Relaxed surfaces of Hf4TaRu5 (P4/mmm)

Miller indices refer to the conventional cell with roughly a = 3.2 Å, c = 16.1 Å. A slab's termination, or an adsorbate's site, needn't be the most stable one. Unless it was free, the lattice is the bulk crystal's, which may come from another functional.

A (110) slab (16 Hf, 20 Ru and 4 Ta atoms), relaxed in RPBE:
40
Lattice="4.5992 0 0 0 16.2565 0 0 0 21.8987" pbc="T T F"
Hf 2.3 3.216 7.442
Hf 2.3 13.041 7.442
Hf 2.3 6.49 7.467
Hf 2.3 9.766 7.467
Ta 2.3 0 7.608
Ru 0 4.834 7.63
Ru 0 8.128 7.627
Ru 0 11.422 7.63
Ru 0 1.515 7.712
Ru 0 14.742 7.712
Ta 0 0 9.789
Ru 2.3 1.55 9.805
Hf 0 3.256 9.768
Ru 2.3 4.839 9.777
Hf 0 6.498 9.765
Ru 2.3 8.128 9.782
Hf 0 9.758 9.765
Ru 2.3 11.417 9.777
Hf 0 13.001 9.768
Ru 2.3 14.706 9.805
Ta 2.3 0 12.11
Ru 0 1.55 12.094
Hf 2.3 3.256 12.131
Ru 0 4.839 12.122
Hf 2.3 6.498 12.134
Ru 0 8.128 12.117
Hf 2.3 9.758 12.134
Ru 0 11.417 12.122
Hf 2.3 13.001 12.131
Ru 0 14.706 12.094
Ru 2.3 1.515 14.187
Ru 2.3 14.742 14.187
Ta 0 0 14.291
Ru 2.3 4.834 14.269
Ru 2.3 8.128 14.272
Ru 2.3 11.422 14.269
Hf 0 6.49 14.431
Hf 0 9.766 14.431
Hf 0 3.216 14.457
Hf 0 13.041 14.457

A (110) slab with H added as an adsorbate (1 H, 32 Hf, 40 Ru and 8 Ta atoms), relaxed in RPBE with the first 40 atoms held:
81
Lattice="9.1983 0 0 0 16.2565 0 0 0 21.8987" pbc="T T F"
Hf 2.3 3.216 6.192
Hf 6.899 3.216 6.192
Hf 2.3 6.49 6.217
Hf 6.899 6.49 6.217
Hf 2.3 9.766 6.217
Hf 6.899 9.766 6.217
Hf 2.3 13.041 6.192
Hf 6.899 13.041 6.192
Ta 2.3 0 6.358
Ta 6.899 0 6.358
Ru 0 4.834 6.38
Ru 4.599 4.834 6.38
Ru 0 8.128 6.377
Ru 4.599 8.128 6.377
Ru 0 11.422 6.38
Ru 4.599 11.422 6.38
Ru 0 1.515 6.462
Ru 4.599 1.515 6.462
Ru 0 14.742 6.462
Ru 4.599 14.742 6.462
Ta 0 0 8.539
Ta 4.599 0 8.539
Hf 0 3.256 8.518
Hf 4.599 3.256 8.518
Ru 2.3 4.839 8.527
Ru 6.899 4.839 8.527
Hf 0 6.498 8.515
Hf 4.599 6.498 8.515
Ru 2.3 8.128 8.532
Ru 6.899 8.128 8.532
Hf 0 9.758 8.515
Hf 4.599 9.758 8.515
Ru 2.3 11.417 8.527
Ru 6.899 11.417 8.527
Hf 0 13.001 8.518
Hf 4.599 13.001 8.518
Ru 2.3 1.55 8.555
Ru 6.899 1.55 8.555
Ru 2.3 14.706 8.555
Ru 6.899 14.706 8.555
Ru 4.595 1.548 10.838
Ru 9.197 1.553 10.844
Ru 4.598 14.706 10.84
Ru 9.197 14.708 10.84
Ta 2.299 0.001 10.859
Ta 6.898 -0.001 10.86
Hf 6.893 3.249 10.875
Hf 2.301 3.256 10.88
Ru 4.612 4.841 10.877
Ru 9.19 4.839 10.88
Hf 2.301 6.495 10.884
Hf 6.892 6.504 10.878
Ru 4.595 8.13 10.866
Ru 9.197 8.124 10.872
Hf 2.297 9.758 10.883
Hf 6.898 9.761 10.883
Ru -0.001 11.417 10.872
Ru 4.598 11.418 10.872
Hf 2.299 13.003 10.879
Hf 6.899 13.002 10.879
Ru 2.296 1.521 12.932
Ru 6.882 1.513 12.927
Ru 2.296 14.741 12.933
Ru 6.897 14.741 12.933
Ta 0 0.003 13.046
Ru 2.284 4.837 13.012
Ru 6.829 4.834 13.035
Ru 2.291 8.121 13.021
Ru 6.882 8.136 13.013
Ru 2.296 11.423 13.018
Ru 6.897 11.419 13.019
Ta 4.596 16.254 13.045
Hf 0.002 3.209 13.217
Hf 4.601 3.214 13.223
Hf 4.603 6.483 13.193
Hf 9.196 6.482 13.188
Hf 0.001 9.763 13.181
Hf 4.593 9.772 13.176
Hf 4.601 13.047 13.205
Hf 9.196 13.047 13.206
H 8.099 4.828 14.286

A (110) slab with H added as an adsorbate (1 H, 32 Hf, 40 Ru and 8 Ta atoms), relaxed in RPBE with the first 40 atoms held:
81
Lattice="9.1983 0 0 0 16.2565 0 0 0 21.8987" pbc="T T F"
Hf 2.3 3.216 6.192
Hf 6.899 3.216 6.192
Hf 2.3 6.49 6.217
Hf 6.899 6.49 6.217
Hf 2.3 9.766 6.217
Hf 6.899 9.766 6.217
Hf 2.3 13.041 6.192
Hf 6.899 13.041 6.192
Ta 2.3 0 6.358
Ta 6.899 0 6.358
Ru 0 4.834 6.38
Ru 4.599 4.834 6.38
Ru 0 8.128 6.377
Ru 4.599 8.128 6.377
Ru 0 11.422 6.38
Ru 4.599 11.422 6.38
Ru 0 1.515 6.462
Ru 4.599 1.515 6.462
Ru 0 14.742 6.462
Ru 4.599 14.742 6.462
Ta 0 0 8.539
Ta 4.599 0 8.539
Hf 0 3.256 8.518
Hf 4.599 3.256 8.518
Ru 2.3 4.839 8.527
Ru 6.899 4.839 8.527
Hf 0 6.498 8.515
Hf 4.599 6.498 8.515
Ru 2.3 8.128 8.532
Ru 6.899 8.128 8.532
Hf 0 9.758 8.515
Hf 4.599 9.758 8.515
Ru 2.3 11.417 8.527
Ru 6.899 11.417 8.527
Hf 0 13.001 8.518
Hf 4.599 13.001 8.518
Ru 2.3 1.55 8.555
Ru 6.899 1.55 8.555
Ru 2.3 14.706 8.555
Ru 6.899 14.706 8.555
Ru 4.614 1.552 10.847
Ru 4.592 14.709 10.842
Ru 9.196 14.71 10.841
Ru 9.184 1.544 10.854
Hf 2.302 3.253 10.876
Hf 6.891 3.26 10.878
Ru 4.595 4.843 10.871
Ru 9.196 4.835 10.875
Hf 2.297 6.498 10.882
Hf 6.898 6.499 10.883
Ru 4.598 8.129 10.867
Ru 9.197 8.128 10.867
Hf 2.299 9.759 10.883
Hf 6.898 9.759 10.882
Ru 4.598 11.418 10.87
Ru 9.197 11.418 10.873
Hf 2.297 13.001 10.878
Hf 6.897 13 10.879
Ta 6.894 16.245 10.854
Ta 2.302 16.255 10.857
Ru 2.294 1.514 12.927
Ru 2.28 14.742 12.934
Ru 6.888 14.744 12.925
Ru 6.791 1.523 12.957
Ru 2.286 4.836 13.016
Ru 6.886 4.838 13.015
Ru 2.297 8.131 13.02
Ru 6.896 8.129 13.021
Ru 2.299 11.421 13.017
Ru 6.894 11.421 13.019
Ta 4.593 0.008 13.064
Ta 0.021 16.239 13.053
Hf 0.01 3.227 13.202
Hf 4.589 3.216 13.223
Hf 4.597 6.493 13.176
Hf 9.195 6.488 13.183
Hf 4.6 9.77 13.179
Hf 9.197 9.769 13.179
Hf 4.598 13.04 13.202
Hf 9.192 13.043 13.209
H 8.136 1.444 14.155

A (110) slab with H added as an adsorbate (1 H, 32 Hf, 40 Ru and 8 Ta atoms), relaxed in RPBE with the first 40 atoms held:
81
Lattice="9.1983 0 0 0 16.2565 0 0 0 21.8987" pbc="T T F"
Hf 2.3 3.216 6.192
Hf 6.899 3.216 6.192
Hf 2.3 6.49 6.217
Hf 6.899 6.49 6.217
Hf 2.3 9.766 6.217
Hf 6.899 9.766 6.217
Hf 2.3 13.041 6.192
Hf 6.899 13.041 6.192
Ta 2.3 0 6.358
Ta 6.899 0 6.358
Ru 0 4.834 6.38
Ru 4.599 4.834 6.38
Ru 0 8.128 6.377
Ru 4.599 8.128 6.377
Ru 0 11.422 6.38
Ru 4.599 11.422 6.38
Ru 0 1.515 6.462
Ru 4.599 1.515 6.462
Ru 0 14.742 6.462
Ru 4.599 14.742 6.462
Ta 0 0 8.539
Ta 4.599 0 8.539
Hf 0 3.256 8.518
Hf 4.599 3.256 8.518
Ru 2.3 4.839 8.527
Ru 6.899 4.839 8.527
Hf 0 6.498 8.515
Hf 4.599 6.498 8.515
Ru 2.3 8.128 8.532
Ru 6.899 8.128 8.532
Hf 0 9.758 8.515
Hf 4.599 9.758 8.515
Ru 2.3 11.417 8.527
Ru 6.899 11.417 8.527
Hf 0 13.001 8.518
Hf 4.599 13.001 8.518
Ru 2.3 1.55 8.555
Ru 6.899 1.55 8.555
Ru 2.3 14.706 8.555
Ru 6.899 14.706 8.555
Ru 4.601 1.55 10.839
Ru 9.197 1.55 10.839
Ru 4.601 14.707 10.839
Ru 9.197 14.707 10.839
Ta 2.3 0 10.862
Ta 6.899 0 10.859
Hf 2.3 3.244 10.88
Hf 6.899 3.26 10.88
Ru 4.6 4.842 10.875
Ru 9.197 4.842 10.875
Hf 2.3 6.471 10.861
Hf 6.899 6.504 10.895
Ru 0.03 8.128 10.875
Ru 4.569 8.128 10.875
Hf 2.3 9.786 10.861
Hf 6.899 9.753 10.895
Ru 4.6 11.414 10.875
Ru 9.197 11.414 10.875
Hf 2.3 13.013 10.88
Hf 6.899 12.996 10.88
Ru 2.3 1.516 12.935
Ru 6.899 1.515 12.932
Ru 2.3 14.74 12.935
Ru 6.899 14.742 12.932
Ta 0.003 0 13.046
Ta 4.596 0 13.046
Ru 2.3 4.819 13.008
Ru 6.899 4.85 13.018
Ru 6.899 8.128 13.015
Ru 2.3 11.438 13.008
Ru 6.899 11.406 13.018
Ru 2.3 8.128 13.078
Hf 4.608 3.213 13.206
Hf 9.189 3.213 13.206
Hf 0.034 6.497 13.199
Hf 4.565 6.497 13.199
Hf 0.034 9.759 13.199
Hf 4.565 9.759 13.199
Hf 4.608 13.044 13.206
Hf 9.189 13.044 13.206
H 2.3 8.128 14.751

A (110) slab with OH added as an adsorbate (1 H, 32 Hf, 1 O, 40 Ru and 8 Ta atoms), relaxed in RPBE with the first 40 atoms held:
82
Lattice="9.1983 0 0 0 16.2565 0 0 0 21.8987" pbc="T T F"
Hf 2.3 3.216 6.192
Hf 6.899 3.216 6.192
Hf 2.3 6.49 6.217
Hf 6.899 6.49 6.217
Hf 2.3 9.766 6.217
Hf 6.899 9.766 6.217
Hf 2.3 13.041 6.192
Hf 6.899 13.041 6.192
Ta 2.3 0 6.358
Ta 6.899 0 6.358
Ru 0 4.834 6.38
Ru 4.599 4.834 6.38
Ru 0 8.128 6.377
Ru 4.599 8.128 6.377
Ru 0 11.422 6.38
Ru 4.599 11.422 6.38
Ru 0 1.515 6.462
Ru 4.599 1.515 6.462
Ru 0 14.742 6.462
Ru 4.599 14.742 6.462
Ta 0 0 8.539
Ta 4.599 0 8.539
Hf 0 3.256 8.518
Hf 4.599 3.256 8.518
Ru 2.3 4.839 8.527
Ru 6.899 4.839 8.527
Hf 0 6.498 8.515
Hf 4.599 6.498 8.515
Ru 2.3 8.128 8.532
Ru 6.899 8.128 8.532
Hf 0 9.758 8.515
Hf 4.599 9.758 8.515
Ru 2.3 11.417 8.527
Ru 6.899 11.417 8.527
Hf 0 13.001 8.518
Hf 4.599 13.001 8.518
Ru 2.3 1.55 8.555
Ru 6.899 1.55 8.555
Ru 2.3 14.706 8.555
Ru 6.899 14.706 8.555
Ru 4.601 1.541 10.839
Ru 9.195 1.549 10.839
Ru 0 14.706 10.842
Ru 4.599 14.703 10.838
Hf 2.298 3.251 10.881
Hf 6.899 3.252 10.874
Ru 0.007 4.838 10.906
Ru 4.591 4.842 10.856
Hf 2.299 6.503 10.886
Hf 6.901 6.5 10.879
Ru 4.602 8.137 10.864
Ru 9.196 8.127 10.867
Hf 2.298 9.761 10.883
Hf 6.902 9.759 10.882
Ru 0 11.419 10.872
Ru 4.599 11.419 10.87
Hf 2.299 13.001 10.879
Hf 6.899 13.002 10.879
Ta 2.299 16.253 10.859
Ta 6.898 16.255 10.858
Ru 2.295 1.513 12.927
Ru 6.91 1.524 12.934
Ru 2.305 14.741 12.934
Ru 6.893 14.742 12.934
Ru 2.463 4.836 13.019
Ru 6.825 4.837 12.986
Ru 2.299 8.139 13.013
Ru 6.915 8.118 13.023
Ru 2.303 11.422 13.021
Ru 6.898 11.426 13.019
Ta 4.602 16.245 13.044
Ta 9.197 16.254 13.046
Hf 4.598 3.208 13.215
Hf 9.188 3.18 13.241
Hf 4.597 6.489 13.188
Hf 9.195 6.514 13.225
Hf 4.607 9.778 13.173
Hf 9.197 9.768 13.183
Hf 0.001 13.046 13.208
Hf 4.596 13.044 13.208
O 0.713 4.83 14.543
H 0.995 4.842 15.472

A (110) slab with OH added as an adsorbate (1 H, 32 Hf, 1 O, 40 Ru and 8 Ta atoms), relaxed in RPBE with the first 40 atoms held:
82
Lattice="9.1983 0 0 0 16.2565 0 0 0 21.8987" pbc="T T F"
Hf 2.3 3.216 6.192
Hf 6.899 3.216 6.192
Hf 2.3 6.49 6.217
Hf 6.899 6.49 6.217
Hf 2.3 9.766 6.217
Hf 6.899 9.766 6.217
Hf 2.3 13.041 6.192
Hf 6.899 13.041 6.192
Ta 2.3 0 6.358
Ta 6.899 0 6.358
Ru 0 4.834 6.38
Ru 4.599 4.834 6.38
Ru 0 8.128 6.377
Ru 4.599 8.128 6.377
Ru 0 11.422 6.38
Ru 4.599 11.422 6.38
Ru 0 1.515 6.462
Ru 4.599 1.515 6.462
Ru 0 14.742 6.462
Ru 4.599 14.742 6.462
Ta 0 0 8.539
Ta 4.599 0 8.539
Hf 0 3.256 8.518
Hf 4.599 3.256 8.518
Ru 2.3 4.839 8.527
Ru 6.899 4.839 8.527
Hf 0 6.498 8.515
Hf 4.599 6.498 8.515
Ru 2.3 8.128 8.532
Ru 6.899 8.128 8.532
Hf 0 9.758 8.515
Hf 4.599 9.758 8.515
Ru 2.3 11.417 8.527
Ru 6.899 11.417 8.527
Hf 0 13.001 8.518
Hf 4.599 13.001 8.518
Ru 2.3 1.55 8.555
Ru 6.899 1.55 8.555
Ru 2.3 14.706 8.555
Ru 6.899 14.706 8.555
Ru 4.599 1.549 10.833
Ru -0.001 1.558 10.824
Ru -0.001 14.699 10.824
Ru 4.599 14.707 10.833
Ta 2.24 0 10.875
Ta 6.96 0 10.878
Hf 2.306 3.249 10.869
Hf 6.892 3.25 10.869
Ru 0 4.848 10.869
Ru 4.599 4.844 10.866
Hf 2.3 6.498 10.881
Hf 6.898 6.499 10.881
Ru 0 8.128 10.866
Ru 4.599 8.128 10.865
Hf 2.3 9.758 10.881
Hf 6.898 9.758 10.881
Ru 0 11.409 10.869
Ru 4.599 11.412 10.866
Hf 2.306 13.007 10.869
Hf 6.892 13.006 10.869
Ru 2.299 1.526 12.925
Ru 6.891 1.526 12.927
Ru 2.299 14.731 12.925
Ru 6.891 14.731 12.927
Ta 4.598 0 13.004
Ru 2.309 4.837 13.012
Ru 6.889 4.838 13.012
Ru 2.297 8.128 13.02
Ru 6.902 8.128 13.02
Ru 2.309 11.42 13.012
Ru 6.889 11.418 13.012
Hf 9.196 3.227 13.14
Hf 9.196 13.03 13.14
Hf 4.6 3.217 13.198
Hf 0 6.491 13.177
Hf 4.599 6.488 13.176
Hf 0 9.766 13.177
Hf 4.599 9.769 13.176
Hf 4.6 13.04 13.198
Ta 9.193 0 13.398
O 9.146 0 15.317
H 8.363 0 15.888

A (105) slab (16 Hf, 20 Ru and 4 Ta atoms), relaxed in RPBE:
40
Lattice="3.2521 0 0 0 22.993 0 0 0 22.0116" pbc="T T F"
Hf 0 2.271 7.549
Hf 0 6.877 7.525
Hf 0 11.506 7.489
Hf 0 16.121 7.478
Ru 1.626 4.546 7.691
Ru 1.626 9.207 7.664
Ru 1.626 13.879 7.669
Ta 0 20.697 7.66
Ru 1.626 18.461 7.814
Ru 1.626 22.793 7.752
Ru 1.626 2.264 9.842
Hf 0 4.585 9.837
Ru 1.626 6.893 9.824
Hf 0 9.199 9.796
Ru 1.626 11.527 9.798
Hf 0 13.82 9.772
Ta 0 18.377 9.844
Ru 1.626 16.158 9.882
Ru 1.626 20.622 9.882
Hf 0 22.984 9.897
Hf 0 11.503 12.114
Ru 1.626 13.864 12.129
Ru 1.626 18.329 12.13
Hf 0 2.295 12.216
Ru 1.626 4.6 12.188
Hf 0 6.909 12.175
Ru 1.626 9.23 12.169
Ta 0 16.11 12.168
Hf 0 20.666 12.239
Ru 1.626 22.96 12.213
Ru 1.626 16.026 14.197
Ru 1.626 2.286 14.347
Ru 1.626 6.948 14.32
Ru 1.626 11.693 14.26
Ru 1.626 20.608 14.343
Ta 0 13.79 14.352
Hf 0 4.616 14.486
Hf 0 9.223 14.463
Hf 0 18.366 14.534
Hf 0 22.981 14.523

A (105) slab with H added as an adsorbate (1 H, 32 Hf, 40 Ru and 8 Ta atoms), relaxed in RPBE with the first 40 atoms held:
81
Lattice="6.5042 0 0 0 22.993 0 0 0 22.0116" pbc="T T F"
Hf 0 11.506 6.239
Hf 3.252 11.506 6.239
Hf 0 16.121 6.228
Hf 3.252 16.121 6.228
Hf 0 2.271 6.299
Hf 3.252 2.271 6.299
Hf 0 6.877 6.275
Hf 3.252 6.877 6.275
Ru 1.626 4.546 6.441
Ru 4.878 4.546 6.441
Ru 1.626 9.207 6.414
Ru 4.878 9.207 6.414
Ru 1.626 13.879 6.419
Ru 4.878 13.879 6.419
Ta 0 20.697 6.41
Ta 3.252 20.697 6.41
Ru 1.626 22.793 6.502
Ru 4.878 22.793 6.502
Ru 1.626 18.461 6.564
Ru 4.878 18.461 6.564
Hf 0 9.199 8.546
Hf 3.252 9.199 8.546
Ru 1.626 11.527 8.548
Ru 4.878 11.527 8.548
Hf 0 13.82 8.522
Hf 3.252 13.82 8.522
Ru 1.626 2.264 8.592
Ru 4.878 2.264 8.592
Hf 0 4.585 8.587
Hf 3.252 4.585 8.587
Ru 1.626 6.893 8.574
Ru 4.878 6.893 8.574
Ru 1.626 16.158 8.632
Ru 4.878 16.158 8.632
Ta 0 18.377 8.594
Ta 3.252 18.377 8.594
Ru 1.626 20.622 8.632
Ru 4.878 20.622 8.632
Hf 0 22.984 8.647
Hf 3.252 22.984 8.647
Ru 1.626 4.603 10.937
Ru 4.878 4.601 10.939
Hf 0 6.909 10.925
Hf 3.251 6.909 10.925
Ru 1.626 9.226 10.919
Ru 4.878 9.226 10.92
Hf 0 11.501 10.865
Hf 3.252 11.501 10.865
Ru 1.626 13.861 10.88
Ru 4.878 13.863 10.88
Ta 0 16.109 10.918
Ta 3.252 16.109 10.918
Ru 1.626 18.34 10.893
Ru 4.878 18.319 10.877
Hf 0 2.293 10.968
Hf 3.252 2.293 10.968
Hf 3.256 20.662 10.988
Hf 6.499 20.662 10.988
Ru 1.626 22.953 10.971
Ru 4.878 22.959 10.973
Ru 1.626 16.016 12.947
Ru 1.626 11.685 13.011
Ru 4.878 11.685 13.01
Ru 4.878 16.017 12.951
Ru 1.626 2.275 13.09
Ru 4.878 2.287 13.097
Ru 1.626 6.944 13.072
Ru 4.878 6.943 13.071
Ta 0.001 13.783 13.101
Ta 3.251 13.783 13.101
Ru 1.626 20.545 13.11
Ru 4.878 20.576 13.08
Hf 0.001 4.62 13.235
Hf 3.25 4.62 13.235
Hf 0 9.22 13.213
Hf 3.252 9.22 13.213
Hf 0.002 18.354 13.3
Hf 3.249 18.354 13.3
Hf 3.254 22.986 13.285
Hf 6.502 22.986 13.285
H 1.626 21.83 14.344

A (105) slab with H added as an adsorbate (1 H, 32 Hf, 40 Ru and 8 Ta atoms), relaxed in RPBE with the first 40 atoms held:
81
Lattice="6.5042 0 0 0 22.993 0 0 0 22.0116" pbc="T T F"
Hf 0 11.506 6.239
Hf 3.252 11.506 6.239
Hf 0 16.121 6.228
Hf 3.252 16.121 6.228
Hf 0 2.271 6.299
Hf 3.252 2.271 6.299
Hf 0 6.877 6.275
Hf 3.252 6.877 6.275
Ru 1.626 4.546 6.441
Ru 4.878 4.546 6.441
Ru 1.626 9.207 6.414
Ru 4.878 9.207 6.414
Ru 1.626 13.879 6.419
Ru 4.878 13.879 6.419
Ta 0 20.697 6.41
Ta 3.252 20.697 6.41
Ru 1.626 22.793 6.502
Ru 4.878 22.793 6.502
Ru 1.626 18.461 6.564
Ru 4.878 18.461 6.564
Hf 0 9.199 8.546
Hf 3.252 9.199 8.546
Ru 1.626 11.527 8.548
Ru 4.878 11.527 8.548
Hf 0 13.82 8.522
Hf 3.252 13.82 8.522
Ru 1.626 2.264 8.592
Ru 4.878 2.264 8.592
Hf 0 4.585 8.587
Hf 3.252 4.585 8.587
Ru 1.626 6.893 8.574
Ru 4.878 6.893 8.574
Ru 1.626 16.158 8.632
Ru 4.878 16.158 8.632
Ta 0 18.377 8.594
Ta 3.252 18.377 8.594
Ru 1.626 20.622 8.632
Ru 4.878 20.622 8.632
Hf 0 22.984 8.647
Hf 3.252 22.984 8.647
Ru 1.626 4.603 10.936
Ru 4.878 4.602 10.936
Hf 0 6.91 10.925
Hf 3.252 6.91 10.925
Ru 1.626 9.227 10.919
Ru 4.878 9.23 10.923
Hf 0.001 11.503 10.863
Hf 3.251 11.503 10.863
Ru 1.626 13.886 10.901
Ru 4.878 13.869 10.89
Ta 3.261 16.117 10.914
Ta 6.495 16.117 10.914
Ru 1.626 18.313 10.892
Ru 4.878 18.337 10.879
Hf 0 2.296 10.967
Hf 3.252 2.296 10.967
Hf 0 20.668 10.991
Hf 3.252 20.668 10.991
Ru 1.626 22.964 10.961
Ru 4.878 22.963 10.962
Ru 4.878 16.05 12.943
Ru 1.626 11.684 13.002
Ru 4.878 11.691 13.01
Ru 1.626 16.114 12.975
Ru 1.626 2.292 13.097
Ru 4.878 2.294 13.097
Ru 1.626 6.949 13.072
Ru 4.878 6.947 13.071
Ta 3.269 13.782 13.111
Ta 6.487 13.782 13.111
Ru 1.626 20.623 13.093
Ru 4.878 20.624 13.093
Hf 0 4.617 13.235
Hf 3.252 4.617 13.235
Hf 0.003 9.216 13.215
Hf 3.249 9.216 13.215
Hf 0.002 18.379 13.299
Hf 3.25 18.379 13.299
Hf 0.001 22.988 13.274
Hf 3.251 22.988 13.274
H 1.626 14.782 14.178

A (105) slab with OH added as an adsorbate (1 H, 32 Hf, 1 O, 40 Ru and 8 Ta atoms), relaxed in RPBE with the first 40 atoms held:
82
Lattice="6.5042 0 0 0 22.993 0 0 0 22.0116" pbc="T T F"
Hf 0 11.506 6.239
Hf 3.252 11.506 6.239
Hf 0 16.121 6.228
Hf 3.252 16.121 6.228
Hf 0 2.271 6.299
Hf 3.252 2.271 6.299
Hf 0 6.877 6.275
Hf 3.252 6.877 6.275
Ru 1.626 4.546 6.441
Ru 4.878 4.546 6.441
Ru 1.626 9.207 6.414
Ru 4.878 9.207 6.414
Ru 1.626 13.879 6.419
Ru 4.878 13.879 6.419
Ta 0 20.697 6.41
Ta 3.252 20.697 6.41
Ru 1.626 22.793 6.502
Ru 4.878 22.793 6.502
Ru 1.626 18.461 6.564
Ru 4.878 18.461 6.564
Hf 0 9.199 8.546
Hf 3.252 9.199 8.546
Ru 1.626 11.527 8.548
Ru 4.878 11.527 8.548
Hf 0 13.82 8.522
Hf 3.252 13.82 8.522
Ru 1.626 2.264 8.592
Ru 4.878 2.264 8.592
Hf 0 4.585 8.587
Hf 3.252 4.585 8.587
Ru 1.626 6.893 8.574
Ru 4.878 6.893 8.574
Ru 1.626 16.158 8.632
Ru 4.878 16.158 8.632
Ta 0 18.377 8.594
Ta 3.252 18.377 8.594
Ru 1.626 20.622 8.632
Ru 4.878 20.622 8.632
Hf 0 22.984 8.647
Hf 3.252 22.984 8.647
Ru 1.626 4.607 10.932
Ru 4.878 4.608 10.931
Hf 0 6.912 10.924
Hf 3.252 6.912 10.924
Ru 1.626 9.228 10.916
Ru 4.878 9.227 10.915
Hf 0 11.5 10.861
Hf 3.252 11.5 10.861
Ru 1.626 13.85 10.864
Ru 4.878 13.863 10.886
Ta 3.257 16.111 10.916
Ta 6.5 16.111 10.916
Ru 1.626 18.327 10.915
Ru 4.878 18.323 10.882
Hf 0 2.302 10.963
Hf 3.252 2.302 10.963
Hf 0 20.668 11.002
Hf 3.252 20.668 11.002
Ru 1.626 22.963 10.958
Ru 4.878 22.973 10.96
Ru 1.626 15.953 12.916
Ru 1.626 11.683 13.011
Ru 4.878 11.669 13.009
Ru 4.878 16.043 12.959
Ru 1.626 2.32 13.093
Ru 4.878 2.328 13.095
Ru 1.626 6.955 13.071
Ru 4.878 6.952 13.071
Ta 0 13.77 13.097
Ta 3.252 13.77 13.097
Ru 4.878 20.614 13.083
Ru 1.626 20.83 13.117
Hf 0.001 4.628 13.236
Hf 3.251 4.628 13.236
Hf 3.253 9.223 13.214
Hf 6.503 9.223 13.214
Hf 0.006 0.019 13.278
Hf 3.246 0.019 13.278
Hf 3.279 18.357 13.325
Hf 6.478 18.356 13.324
O 1.626 19.078 14.632
H 1.626 19.361 15.56

A (105) slab with OH added as an adsorbate (1 H, 32 Hf, 1 O, 40 Ru and 8 Ta atoms), relaxed in RPBE with the first 40 atoms held:
82
Lattice="6.5042 0 0 0 22.993 0 0 0 22.0116" pbc="T T F"
Hf 0 11.506 6.239
Hf 3.252 11.506 6.239
Hf 0 16.121 6.228
Hf 3.252 16.121 6.228
Hf 0 2.271 6.299
Hf 3.252 2.271 6.299
Hf 0 6.877 6.275
Hf 3.252 6.877 6.275
Ru 1.626 4.546 6.441
Ru 4.878 4.546 6.441
Ru 1.626 9.207 6.414
Ru 4.878 9.207 6.414
Ru 1.626 13.879 6.419
Ru 4.878 13.879 6.419
Ta 0 20.697 6.41
Ta 3.252 20.697 6.41
Ru 1.626 22.793 6.502
Ru 4.878 22.793 6.502
Ru 1.626 18.461 6.564
Ru 4.878 18.461 6.564
Hf 0 9.199 8.546
Hf 3.252 9.199 8.546
Ru 1.626 11.527 8.548
Ru 4.878 11.527 8.548
Hf 0 13.82 8.522
Hf 3.252 13.82 8.522
Ru 1.626 2.264 8.592
Ru 4.878 2.264 8.592
Hf 0 4.585 8.587
Hf 3.252 4.585 8.587
Ru 1.626 6.893 8.574
Ru 4.878 6.893 8.574
Ru 1.626 16.158 8.632
Ru 4.878 16.158 8.632
Ta 0 18.377 8.594
Ta 3.252 18.377 8.594
Ru 1.626 20.622 8.632
Ru 4.878 20.622 8.632
Hf 0 22.984 8.647
Hf 3.252 22.984 8.647
Ru 1.626 4.586 10.933
Ru 4.878 4.594 10.932
Hf 0.002 6.905 10.933
Hf 3.25 6.905 10.933
Ru 1.626 9.232 10.917
Hf 0.003 11.5 10.871
Hf 3.249 11.5 10.871
Ru 1.626 13.87 10.886
Ru 4.878 13.875 10.866
Ta 0 16.116 10.912
Ta 3.252 16.116 10.912
Ru 1.626 18.332 10.879
Ru 4.878 18.331 10.875
Hf 0 2.29 10.963
Hf 3.252 2.29 10.963
Ru 4.878 9.226 10.972
Hf 0 20.666 10.989
Hf 3.252 20.666 10.989
Ru 1.626 22.956 10.958
Ru 4.878 22.956 10.958
Ru 1.626 16.046 12.95
Ru 4.878 16.034 12.948
Ru 1.626 11.664 13.016
Ru 4.878 11.804 12.999
Ru 1.626 2.251 13.097
Ru 4.878 2.26 13.095
Ru 4.878 6.753 13.081
Ru 1.626 6.94 13.056
Ta 0.002 13.822 13.102
Ta 3.25 13.822 13.101
Ru 1.626 20.609 13.093
Ru 4.878 20.606 13.093
Hf 3.26 4.59 13.244
Hf 6.496 4.59 13.244
Hf 0.036 9.226 13.254
Hf 3.214 9.225 13.254
Hf 0.001 18.369 13.285
Hf 3.251 18.369 13.285
Hf 3.253 22.975 13.276
Hf 6.503 22.975 13.276
O 4.878 8.569 14.569
H 4.879 8.321 15.507
